Relaxed structures from a DFT study of these cases:
- MoCl5 adsorbed on a full inhibitor layer of HCOOH (bound by HCOOH → CHO2* + ½ H2; 5.6 per nm²) on bare TiN(100)
- the reaction [CHO2]* + MoCl5 → Cl* + [CHO2]MoCl4* at a full inhibitor layer of HCOOH (bound by HCOOH → CHO2* + ½ H2; 5.6 per nm²) on bare TiN(100)
- the reaction MoCl5 → MoCl4* + Cl* at a full inhibitor layer of HCOOH (bound by HCOOH → CHO2* + ½ H2; 5.6 per nm²) on bare TiN(100)
- MoCl5 adsorbed on a full inhibitor layer of HCOOH (bound by HCOOH → CHO2* + ½ H2; 5.6 per nm²), less one molecule per cell, on bare TiN(100)

They can include metastable forms and reference structures, such as a clean host or a free molecule. Learned potentials proposed many of the starting structures, and made any amorphous part.

A slab (C10Cl5H10MoN80O20Ti80, net moment 1.8 μB), relaxed in r2SCAN+rVV10 with the first 80 atoms held:
206
Lattice="13.3585 0 0 0 13.3585 0 0 0 27.5" pbc="T T F"
N 0 0 6
N 6.679 0 6
Ti 4.676 0.668 6
Ti 11.355 0.668 6
N 2.672 1.336 6
N 9.351 1.336 6
Ti 0.668 2.004 6
Ti 7.347 2.004 6
N 5.343 2.672 6
N 12.023 2.672 6
Ti 3.34 3.34 6
Ti 10.019 3.34 6
N 1.336 4.008 6
N 8.015 4.008 6
Ti 6.011 4.676 6
Ti 12.691 4.676 6
N 4.008 5.343 6
N 10.687 5.343 6
Ti 2.004 6.011 6
Ti 8.683 6.011 6
N 0 6.679 6
N 6.679 6.679 6
Ti 4.676 7.347 6
Ti 11.355 7.347 6
N 2.672 8.015 6
N 9.351 8.015 6
Ti 0.668 8.683 6
Ti 7.347 8.683 6
N 5.343 9.351 6
N 12.023 9.351 6
Ti 3.34 10.019 6
Ti 10.019 10.019 6
N 1.336 10.687 6
N 8.015 10.687 6
Ti 6.011 11.355 6
Ti 12.691 11.355 6
N 4.008 12.023 6
N 10.687 12.023 6
Ti 2.004 12.691 6
Ti 8.683 12.691 6
Ti 0 0 8.112
Ti 6.679 0 8.112
N 4.676 0.668 8.112
N 11.355 0.668 8.112
Ti 2.672 1.336 8.112
Ti 9.351 1.336 8.112
N 0.668 2.004 8.112
N 7.347 2.004 8.112
Ti 5.343 2.672 8.112
Ti 12.023 2.672 8.112
N 3.34 3.34 8.112
N 10.019 3.34 8.112
Ti 1.336 4.008 8.112
Ti 8.015 4.008 8.112
N 6.011 4.676 8.112
N 12.691 4.676 8.112
Ti 4.008 5.343 8.112
Ti 10.687 5.343 8.112
N 2.004 6.011 8.112
N 8.683 6.011 8.112
Ti 0 6.679 8.112
Ti 6.679 6.679 8.112
N 4.676 7.347 8.112
N 11.355 7.347 8.112
Ti 2.672 8.015 8.112
Ti 9.351 8.015 8.112
N 0.668 8.683 8.112
N 7.347 8.683 8.112
Ti 5.343 9.351 8.112
Ti 12.023 9.351 8.112
N 3.34 10.019 8.112
N 10.019 10.019 8.112
Ti 1.336 10.687 8.112
Ti 8.015 10.687 8.112
N 6.011 11.355 8.112
N 12.691 11.355 8.112
Ti 4.008 12.023 8.112
Ti 10.687 12.023 8.112
N 2.004 12.691 8.112
N 8.683 12.691 8.112
Ti 4.669 0.666 10.216
Ti 11.353 0.664 10.214
Ti 0.67 2.008 10.214
Ti 7.354 2.005 10.218
Ti 3.351 3.347 10.221
Ti 10.026 3.336 10.218
Ti 6.024 4.672 10.222
Ti 12.697 4.68 10.232
Ti 2.008 6.011 10.225
Ti 8.689 6.014 10.229
Ti 11.362 7.342 10.233
Ti 4.674 7.352 10.225
Ti 0.662 8.687 10.232
Ti 7.349 8.678 10.224
Ti 3.333 10.017 10.227
Ti 10.014 10.02 10.223
Ti 5.999 11.358 10.22
Ti 12.687 11.351 10.229
Ti 1.997 12.693 10.218
Ti 8.672 12.685 10.22
N 6.674 0.003 10.253
N 13.355 -0.001 10.255
N 2.672 1.341 10.251
N 9.351 1.331 10.253
N 5.35 2.669 10.254
N 12.027 2.674 10.252
N 1.341 4.01 10.257
N 8.025 4.008 10.256
N 4.017 5.346 10.256
N 10.692 5.341 10.262
N 0.005 6.68 10.266
N 6.68 6.678 10.258
N 2.668 8.016 10.261
N 9.355 8.014 10.26
N 5.342 9.352 10.258
N 12.018 9.351 10.264
N 1.332 10.689 10.264
N 8.006 10.684 10.256
N 3.998 12.022 10.257
N 10.682 12.021 10.256
N 11.348 0.661 12.237
N 0.676 2.012 12.238
N 4.645 0.66 12.283
N 7.379 2.009 12.286
N 10.04 3.307 12.282
N 3.383 3.353 12.28
N 6.04 4.648 12.289
N 2.027 5.988 12.29
N 8.678 6.03 12.299
N 11.369 7.317 12.295
N 4.666 7.37 12.295
N 0.653 8.712 12.294
N 7.357 8.66 12.294
N 3.346 9.998 12.29
N 9.995 10.043 12.286
N 5.984 11.381 12.284
N 1.983 12.724 12.282
N 8.64 12.678 12.28
Ti 6.661 0.002 12.366
Ti 13.348 0.003 12.376
Ti 2.67 1.349 12.365
Ti 9.353 1.322 12.372
Ti 5.364 2.668 12.368
Ti 12.032 2.672 12.37
Ti 1.353 4.009 12.375
Ti 8.037 4.003 12.373
N 12.703 4.671 12.361
Ti 4.031 5.341 12.37
Ti 10.699 5.335 12.383
Ti 0.009 6.671 12.394
Ti 6.684 6.676 12.374
Ti 2.672 8.015 12.382
Ti 9.349 8.013 12.378
Ti 5.34 9.353 12.374
Ti 12.015 9.358 12.387
Ti 1.323 10.698 12.396
Ti 7.993 10.688 12.371
N 12.681 11.361 12.358
Ti 3.988 12.029 12.383
Ti 10.669 12.021 12.376
O 6.483 0.308 14.373
O 13.191 0.344 14.354
O 9.48 0.987 14.376
O 2.566 1.691 14.363
O 5.527 2.345 14.378
O 12.189 2.351 14.353
O 1.585 3.712 14.376
O 8.367 4.126 14.38
O 10.373 5.144 14.383
O 4.356 5.482 14.379
O 6.359 6.509 14.382
O 0.339 6.871 14.388
O 2.35 7.874 14.377
O 9.665 8.167 14.378
O 11.675 9.17 14.367
O 5.661 9.526 14.379
O 7.66 10.559 14.377
O 1.672 10.859 14.369
O 3.678 11.867 14.368
O 10.444 12.319 14.357
C 5.993 1.319 14.943
C 12.698 1.351 14.934
C 2.129 2.724 14.938
C 9.381 4.615 14.949
C 5.357 5.996 14.947
C 10.68 8.66 14.944
C 6.653 10.057 14.945
C 2.693 11.324 14.949
C 9.938 13.313 14.944
C 1.327 7.412 14.955
H 5.969 1.304 16.04
H 12.699 1.35 16.032
H 2.217 2.758 16.031
H 9.401 4.574 16.045
H 5.354 5.996 16.044
H 1.295 7.493 16.048
H 10.701 8.645 16.039
H 6.64 10.085 16.042
H 2.721 11.241 16.04
H 9.918 13.285 16.041
Cl 11.896 11.04 16.99
Cl 1.633 0.141 17.307
Cl 1.529 10.306 18.101
Cl 11.893 0.67 18.273
Mo 0.041 12.16 18.251
Cl 13.286 11.984 20.48

A slab (C10H10N80O20Ti80), relaxed in r2SCAN+rVV10 with the first 80 atoms held:
200
Lattice="13.3585 0 0 0 13.3585 0 0 0 25" pbc="T T F"
N 0 0 6
N 6.679 0 6
Ti 4.676 0.668 6
Ti 11.355 0.668 6
N 2.672 1.336 6
N 9.351 1.336 6
Ti 0.668 2.004 6
Ti 7.347 2.004 6
N 5.343 2.672 6
N 12.023 2.672 6
Ti 3.34 3.34 6
Ti 10.019 3.34 6
N 1.336 4.008 6
N 8.015 4.008 6
Ti 6.011 4.676 6
Ti 12.691 4.676 6
N 4.008 5.343 6
N 10.687 5.343 6
Ti 2.004 6.011 6
Ti 8.683 6.011 6
N 0 6.679 6
N 6.679 6.679 6
Ti 4.676 7.347 6
Ti 11.355 7.347 6
N 2.672 8.015 6
N 9.351 8.015 6
Ti 0.668 8.683 6
Ti 7.347 8.683 6
N 5.343 9.351 6
N 12.023 9.351 6
Ti 3.34 10.019 6
Ti 10.019 10.019 6
N 1.336 10.687 6
N 8.015 10.687 6
Ti 6.011 11.355 6
Ti 12.691 11.355 6
N 4.008 12.023 6
N 10.687 12.023 6
Ti 2.004 12.691 6
Ti 8.683 12.691 6
Ti 0 0 8.112
Ti 6.679 0 8.112
N 4.676 0.668 8.112
N 11.355 0.668 8.112
Ti 2.672 1.336 8.112
Ti 9.351 1.336 8.112
N 0.668 2.004 8.112
N 7.347 2.004 8.112
Ti 5.343 2.672 8.112
Ti 12.023 2.672 8.112
N 3.34 3.34 8.112
N 10.019 3.34 8.112
Ti 1.336 4.008 8.112
Ti 8.015 4.008 8.112
N 6.011 4.676 8.112
N 12.691 4.676 8.112
Ti 4.008 5.343 8.112
Ti 10.687 5.343 8.112
N 2.004 6.011 8.112
N 8.683 6.011 8.112
Ti 0 6.679 8.112
Ti 6.679 6.679 8.112
N 4.676 7.347 8.112
N 11.355 7.347 8.112
Ti 2.672 8.015 8.112
Ti 9.351 8.015 8.112
N 0.668 8.683 8.112
N 7.347 8.683 8.112
Ti 5.343 9.351 8.112
Ti 12.023 9.351 8.112
N 3.34 10.019 8.112
N 10.019 10.019 8.112
Ti 1.336 10.687 8.112
Ti 8.015 10.687 8.112
N 6.011 11.355 8.112
N 12.691 11.355 8.112
Ti 4.008 12.023 8.112
Ti 10.687 12.023 8.112
N 2.004 12.691 8.112
N 8.683 12.691 8.112
Ti 4.67 0.667 10.219
Ti 11.353 0.664 10.214
N 2.672 1.339 10.249
N 9.351 1.332 10.249
Ti 0.67 2.007 10.214
Ti 7.353 2.005 10.219
Ti 3.35 3.346 10.222
Ti 10.026 3.338 10.221
Ti 6.023 4.673 10.222
Ti 12.695 4.68 10.236
Ti 2.008 6.011 10.226
Ti 8.69 6.014 10.23
Ti 11.361 7.344 10.235
Ti 4.675 7.352 10.226
Ti 0.662 8.687 10.235
Ti 7.348 8.678 10.226
Ti 3.333 10.016 10.23
Ti 10.014 10.019 10.226
Ti 6 11.357 10.222
Ti 12.686 11.351 10.236
Ti 1.997 12.693 10.221
Ti 8.673 12.685 10.222
N 6.674 0.002 10.251
N 5.349 2.67 10.251
N 12.026 2.673 10.252
N 1.341 4.01 10.255
N 8.023 4.008 10.254
N 4.016 5.346 10.254
N 10.692 5.342 10.261
N 0.004 6.679 10.263
N 6.681 6.678 10.257
N 2.669 8.016 10.259
N 9.354 8.014 10.259
N 5.341 9.352 10.257
N 12.018 9.351 10.263
N 1.331 10.688 10.261
N 8.007 10.684 10.254
N 3.999 12.022 10.254
N 10.682 12.021 10.255
N 13.355 13.357 10.252
N 11.348 0.661 12.247
N 0.674 2.011 12.247
N 4.646 0.662 12.288
N 7.377 2.01 12.287
N 10.039 3.308 12.29
N 3.381 3.352 12.285
N 6.039 4.65 12.29
N 2.027 5.988 12.291
N 8.678 6.031 12.302
N 11.369 7.321 12.304
N 4.667 7.369 12.299
N 0.653 8.71 12.303
N 7.356 8.662 12.299
N 3.345 10 12.302
N 9.996 10.043 12.291
N 5.984 11.38 12.291
N 1.983 12.722 12.29
N 8.642 12.679 12.286
Ti 6.66 0.004 12.358
Ti 13.348 0.003 12.355
Ti 2.67 1.35 12.352
Ti 9.353 1.321 12.352
Ti 5.362 2.667 12.358
Ti 12.033 2.669 12.355
Ti 1.352 4.007 12.364
Ti 8.037 4.003 12.364
N 12.702 4.669 12.369
Ti 4.031 5.341 12.362
Ti 10.697 5.333 12.378
Ti 0.008 6.671 12.38
Ti 6.683 6.677 12.367
Ti 2.67 8.015 12.371
Ti 9.353 8.015 12.371
Ti 5.34 9.354 12.367
Ti 12.015 9.359 12.38
Ti 1.325 10.697 12.378
Ti 7.991 10.689 12.362
N 12.679 11.361 12.369
Ti 3.986 12.027 12.364
Ti 10.671 12.023 12.364
O 6.49 0.316 14.385
O 13.2 0.331 14.381
O 9.454 0.986 14.382
O 2.569 1.685 14.382
O 12.181 2.341 14.382
O 5.534 2.358 14.385
O 1.594 3.717 14.389
O 8.353 4.138 14.388
O 10.363 5.159 14.396
O 4.358 5.474 14.388
O 6.363 6.506 14.39
O 0.345 6.837 14.396
O 2.358 7.85 14.391
O 9.664 8.18 14.392
O 11.678 9.193 14.397
O 5.66 9.524 14.39
O 7.665 10.555 14.389
O 1.659 10.873 14.396
O 3.669 11.893 14.389
O 10.429 12.313 14.389
C 6.013 1.337 14.944
C 12.692 1.336 14.939
C 2.148 2.733 14.94
C 5.364 5.982 14.948
C 6.66 10.046 14.948
C 9.875 13.297 14.94
C 9.358 4.648 14.951
C 1.351 7.345 14.953
C 10.672 8.685 14.954
C 2.664 11.384 14.951
H 6.014 1.338 16.044
H 12.692 1.336 16.041
H 2.27 2.788 16.032
H 5.371 5.968 16.048
H 6.654 10.057 16.048
H 9.752 13.242 16.032
H 9.354 4.646 16.051
H 1.352 7.348 16.053
H 10.671 8.681 16.053
H 2.666 11.387 16.051

A slab (C10Cl5H10MoN80O20Ti80, net moment 2.2 μB), relaxed in r2SCAN+rVV10 with the first 80 atoms held:
206
Lattice="13.3585 0 0 0 13.3585 0 0 0 27.5" pbc="T T F"
N 0 0 6
N 6.679 0 6
Ti 4.676 0.668 6
Ti 11.355 0.668 6
N 2.672 1.336 6
N 9.351 1.336 6
Ti 0.668 2.004 6
Ti 7.347 2.004 6
N 5.343 2.672 6
N 12.023 2.672 6
Ti 3.34 3.34 6
Ti 10.019 3.34 6
N 1.336 4.008 6
N 8.015 4.008 6
Ti 6.011 4.676 6
Ti 12.691 4.676 6
N 4.008 5.343 6
N 10.687 5.343 6
Ti 2.004 6.011 6
Ti 8.683 6.011 6
N 0 6.679 6
N 6.679 6.679 6
Ti 4.676 7.347 6
Ti 11.355 7.347 6
N 2.672 8.015 6
N 9.351 8.015 6
Ti 0.668 8.683 6
Ti 7.347 8.683 6
N 5.343 9.351 6
N 12.023 9.351 6
Ti 3.34 10.019 6
Ti 10.019 10.019 6
N 1.336 10.687 6
N 8.015 10.687 6
Ti 6.011 11.355 6
Ti 12.691 11.355 6
N 4.008 12.023 6
N 10.687 12.023 6
Ti 2.004 12.691 6
Ti 8.683 12.691 6
Ti 0 0 8.112
Ti 6.679 0 8.112
N 4.676 0.668 8.112
N 11.355 0.668 8.112
Ti 2.672 1.336 8.112
Ti 9.351 1.336 8.112
N 0.668 2.004 8.112
N 7.347 2.004 8.112
Ti 5.343 2.672 8.112
Ti 12.023 2.672 8.112
N 3.34 3.34 8.112
N 10.019 3.34 8.112
Ti 1.336 4.008 8.112
Ti 8.015 4.008 8.112
N 6.011 4.676 8.112
N 12.691 4.676 8.112
Ti 4.008 5.343 8.112
Ti 10.687 5.343 8.112
N 2.004 6.011 8.112
N 8.683 6.011 8.112
Ti 0 6.679 8.112
Ti 6.679 6.679 8.112
N 4.676 7.347 8.112
N 11.355 7.347 8.112
Ti 2.672 8.015 8.112
Ti 9.351 8.015 8.112
N 0.668 8.683 8.112
N 7.347 8.683 8.112
Ti 5.343 9.351 8.112
Ti 12.023 9.351 8.112
N 3.34 10.019 8.112
N 10.019 10.019 8.112
Ti 1.336 10.687 8.112
Ti 8.015 10.687 8.112
N 6.011 11.355 8.112
N 12.691 11.355 8.112
Ti 4.008 12.023 8.112
Ti 10.687 12.023 8.112
N 2.004 12.691 8.112
N 8.683 12.691 8.112
N 6.679 0 10.248
Ti 4.67 0.668 10.209
Ti 11.36 0.655 10.22
N 2.67 1.339 10.248
N 9.353 1.328 10.241
Ti 0.669 2.014 10.209
Ti 7.352 2.003 10.209
N 5.348 2.669 10.248
Ti 3.348 3.348 10.219
Ti 10.028 3.335 10.21
N 8.023 4.008 10.247
Ti 6.019 4.671 10.214
Ti 12.691 4.688 10.239
Ti 2.007 6.02 10.229
Ti 8.692 6.014 10.227
Ti 4.673 7.352 10.22
Ti 11.365 7.376 10.249
Ti 7.355 8.686 10.221
N 12.018 9.351 10.223
Ti 3.33 10.009 10.226
Ti 12.676 11.323 10.245
Ti 6.007 11.355 10.217
N 4 12.021 10.245
Ti 1.989 12.691 10.227
Ti 8.677 12.671 10.222
N 12.026 2.673 10.251
N 1.338 4.014 10.255
N 4.013 5.348 10.252
N 10.692 5.349 10.262
N 0.003 6.685 10.271
N 6.68 6.679 10.254
N 2.654 8.02 10.274
N 9.354 8.016 10.25
Ti 0.62 8.703 10.274
N 5.343 9.352 10.253
Ti 10.058 10.005 10.259
N 1.332 10.688 10.282
N 8.024 10.678 10.268
N 10.683 12.017 10.271
N 13.356 13.354 10.256
N 11.35 0.662 12.249
N 0.674 2.014 12.242
N 4.651 0.665 12.272
Ti 9.351 1.341 12.339
N 7.372 2.01 12.271
N 10.036 3.311 12.274
N 3.381 3.353 12.28
N 6.036 4.648 12.283
N 2.03 5.99 12.278
N 8.667 6.01 12.271
N 11.357 7.333 12.306
N 4.662 7.37 12.297
N 7.348 8.665 12.273
N 3.352 9.997 12.28
N 5.999 11.378 12.288
N 12.686 11.38 12.298
Ti 4.012 12.04 12.346
N 1.987 12.723 12.3
N 8.643 12.674 12.275
Ti 6.673 0.005 12.357
Ti 13.355 0.019 12.369
Ti 2.671 1.35 12.353
Ti 5.363 2.663 12.358
Ti 12.034 2.67 12.357
Ti 1.347 4.01 12.365
Ti 8.027 4.005 12.355
N 12.695 4.673 12.365
Ti 4.027 5.334 12.364
Ti 10.689 5.314 12.373
Ti 6.674 6.672 12.364
Ti 13.35 6.69 12.388
Ti 2.697 8.008 12.388
Ti 9.347 8.021 12.37
N 0.592 8.733 12.353
Ti 5.343 9.354 12.367
N 10.069 10.006 12.391
Ti 1.327 10.701 12.411
Ti 7.975 10.693 12.388
Ti 10.677 12.02 12.393
Ti 12 9.349 13.041
O 9.409 1.098 14.347
O 6.499 0.314 14.364
O 13.205 0.345 14.374
O 2.57 1.687 14.374
O 5.528 2.345 14.376
O 12.166 2.34 14.378
O 1.588 3.713 14.38
O 8.34 4.109 14.373
O 10.359 5.105 14.384
O 4.346 5.467 14.381
O 6.35 6.496 14.376
O 0.419 6.752 14.387
O 2.389 7.838 14.383
O 9.211 7.893 14.369
O 5.648 9.501 14.372
O 7.648 10.534 14.39
O 1.877 10.85 14.386
O 3.83 11.952 14.361
O 10.334 12.41 14.385
O 11.4 8.148 14.731
C 9.812 0.052 14.929
C 6.003 1.321 14.934
C 12.666 1.331 14.939
C 2.145 2.731 14.934
C 9.359 4.581 14.94
C 5.351 5.983 14.941
C 6.645 10.015 14.948
C 2.868 11.376 14.939
C 1.409 7.277 14.951
Cl 12.491 10.457 14.991
C 10.26 7.805 15.079
H 9.705 0.026 16.02
H 5.986 1.302 16.032
H 12.629 1.307 16.038
H 2.264 2.786 16.026
H 9.378 4.529 16.038
H 5.354 5.986 16.04
H 1.428 7.248 16.047
H 6.638 10.011 16.044
H 2.907 11.332 16.036
H 10.141 7.394 16.089
Cl 7.456 12.384 17.546
Cl 8.558 9.007 17.936
Cl 11.084 11.986 18.052
Mo 9.049 11.135 18.552
Cl 8.789 11.317 20.772

A slab (C10Cl5H10MoN80O20Ti80, net moment 2.3 μB), relaxed in r2SCAN+rVV10 with the first 80 atoms held:
206
Lattice="13.3585 0 0 0 13.3585 0 0 0 27.5" pbc="T T F"
N 0 0 6
N 6.679 0 6
Ti 4.676 0.668 6
Ti 11.355 0.668 6
N 2.672 1.336 6
N 9.351 1.336 6
Ti 0.668 2.004 6
Ti 7.347 2.004 6
N 5.343 2.672 6
N 12.023 2.672 6
Ti 3.34 3.34 6
Ti 10.019 3.34 6
N 1.336 4.008 6
N 8.015 4.008 6
Ti 6.011 4.676 6
Ti 12.691 4.676 6
N 4.008 5.343 6
N 10.687 5.343 6
Ti 2.004 6.011 6
Ti 8.683 6.011 6
N 0 6.679 6
N 6.679 6.679 6
Ti 4.676 7.347 6
Ti 11.355 7.347 6
N 2.672 8.015 6
N 9.351 8.015 6
Ti 0.668 8.683 6
Ti 7.347 8.683 6
N 5.343 9.351 6
N 12.023 9.351 6
Ti 3.34 10.019 6
Ti 10.019 10.019 6
N 1.336 10.687 6
N 8.015 10.687 6
Ti 6.011 11.355 6
Ti 12.691 11.355 6
N 4.008 12.023 6
N 10.687 12.023 6
Ti 2.004 12.691 6
Ti 8.683 12.691 6
Ti 0 0 8.112
Ti 6.679 0 8.112
N 4.676 0.668 8.112
N 11.355 0.668 8.112
Ti 2.672 1.336 8.112
Ti 9.351 1.336 8.112
N 0.668 2.004 8.112
N 7.347 2.004 8.112
Ti 5.343 2.672 8.112
Ti 12.023 2.672 8.112
N 3.34 3.34 8.112
N 10.019 3.34 8.112
Ti 1.336 4.008 8.112
Ti 8.015 4.008 8.112
N 6.011 4.676 8.112
N 12.691 4.676 8.112
Ti 4.008 5.343 8.112
Ti 10.687 5.343 8.112
N 2.004 6.011 8.112
N 8.683 6.011 8.112
Ti 0 6.679 8.112
Ti 6.679 6.679 8.112
N 4.676 7.347 8.112
N 11.355 7.347 8.112
Ti 2.672 8.015 8.112
Ti 9.351 8.015 8.112
N 0.668 8.683 8.112
N 7.347 8.683 8.112
Ti 5.343 9.351 8.112
Ti 12.023 9.351 8.112
N 3.34 10.019 8.112
N 10.019 10.019 8.112
Ti 1.336 10.687 8.112
Ti 8.015 10.687 8.112
N 6.011 11.355 8.112
N 12.691 11.355 8.112
Ti 4.008 12.023 8.112
Ti 10.687 12.023 8.112
N 2.004 12.691 8.112
N 8.683 12.691 8.112
N 6.677 0.001 10.247
Ti 4.668 0.669 10.213
Ti 11.36 0.659 10.219
N 9.355 1.331 10.246
Ti 0.676 2.008 10.213
Ti 7.355 2.006 10.211
N 5.348 2.669 10.248
Ti 3.348 3.345 10.221
Ti 10.029 3.337 10.216
N 8.024 4.008 10.248
Ti 6.019 4.671 10.215
Ti 12.692 4.679 10.234
Ti 2.001 6.017 10.231
Ti 8.689 6.012 10.223
Ti 4.672 7.354 10.222
Ti 11.372 7.366 10.245
N 9.354 8.015 10.241
Ti 7.347 8.684 10.217
Ti 3.307 10.022 10.236
Ti 10.049 10.011 10.243
Ti 12.699 11.326 10.25
Ti 6.004 11.353 10.216
N 4.001 12.022 10.237
Ti 1.984 12.661 10.243
Ti 8.673 12.679 10.215
N 2.669 1.327 10.257
N 12.028 2.672 10.251
N 1.339 4.011 10.255
N 4.012 5.347 10.252
N 10.693 5.35 10.263
N 0.005 6.688 10.274
N 6.677 6.678 10.252
N 2.658 8.018 10.268
Ti 0.644 8.722 10.274
N 12.019 9.35 10.267
N 5.333 9.354 10.255
N 1.331 10.688 10.265
N 8.021 10.68 10.261
N 10.685 12.02 10.257
N 0 13.355 10.254
N 11.35 0.665 12.246
N 0.678 2.005 12.242
N 4.658 0.673 12.266
N 7.38 2.014 12.271
N 3.379 3.344 12.289
N 10.04 3.314 12.287
N 6.036 4.649 12.282
N 2.025 5.984 12.287
N 8.666 6.015 12.271
N 11.367 7.347 12.316
N 4.659 7.372 12.295
Ti 9.325 8.013 12.338
N 0.646 8.727 12.298
N 7.336 8.665 12.273
N 3.321 10.016 12.312
N 6.008 11.377 12.269
N 12.663 11.397 12.253
Ti 4.004 12.042 12.332
N 8.648 12.675 12.275
Ti 6.679 0.006 12.355
Ti 13.353 0.009 12.359
Ti 9.359 1.331 12.352
Ti 2.683 1.362 12.362
Ti 5.366 2.663 12.36
Ti 12.034 2.673 12.356
Ti 1.352 4.004 12.367
Ti 8.033 4.007 12.36
N 12.698 4.676 12.368
Ti 4.024 5.333 12.362
Ti 10.687 5.324 12.377
Ti 0.001 6.658 12.388
Ti 6.669 6.67 12.364
Ti 2.68 8.014 12.378
Ti 5.353 9.349 12.363
N 10.051 10.015 12.359
Ti 7.977 10.693 12.373
Ti 10.666 12.026 12.368
N 1.974 12.662 12.362
Ti 11.982 9.326 12.825
Ti 1.363 10.7 12.824
O 6.559 0.345 14.357
O 13.195 0.344 14.373
O 9.46 1.005 14.367
O 2.571 1.689 14.384
O 5.549 2.357 14.376
O 12.179 2.352 14.376
O 1.588 3.715 14.385
O 8.346 4.14 14.379
O 10.351 5.167 14.39
O 4.344 5.468 14.38
O 6.346 6.5 14.375
O 0.349 6.828 14.386
O 2.358 7.838 14.38
O 9.186 7.929 14.358
O 5.642 9.522 14.369
O 7.65 10.541 14.385
O 4.14 12.121 14.356
O 10.426 12.332 14.369
O 11.292 8.609 14.65
Cl 13.17 10.378 14.695
O 2.352 10.82 14.661
C 6.066 1.35 14.93
C 12.679 1.343 14.936
C 2.145 2.734 14.942
C 9.344 4.655 14.947
C 5.349 5.983 14.94
C 6.639 10.042 14.943
C 9.889 13.321 14.932
C 1.353 7.334 14.95
C 10.205 8.146 15.061
C 3.368 11.426 15.062
H 12.665 1.333 16.036
H 6.093 1.35 16.028
H 2.263 2.791 16.034
H 9.337 4.657 16.045
H 5.355 5.98 16.039
H 1.354 7.338 16.047
H 6.618 10.059 16.038
H 9.793 13.273 16.024
H 10.139 7.916 16.131
H 3.602 11.344 16.132
Cl 10.802 10.794 17.406
Cl 7.428 12.376 17.593
Cl 8.056 8.691 18.063
Mo 8.811 10.799 18.465
Cl 8.927 11.381 20.642
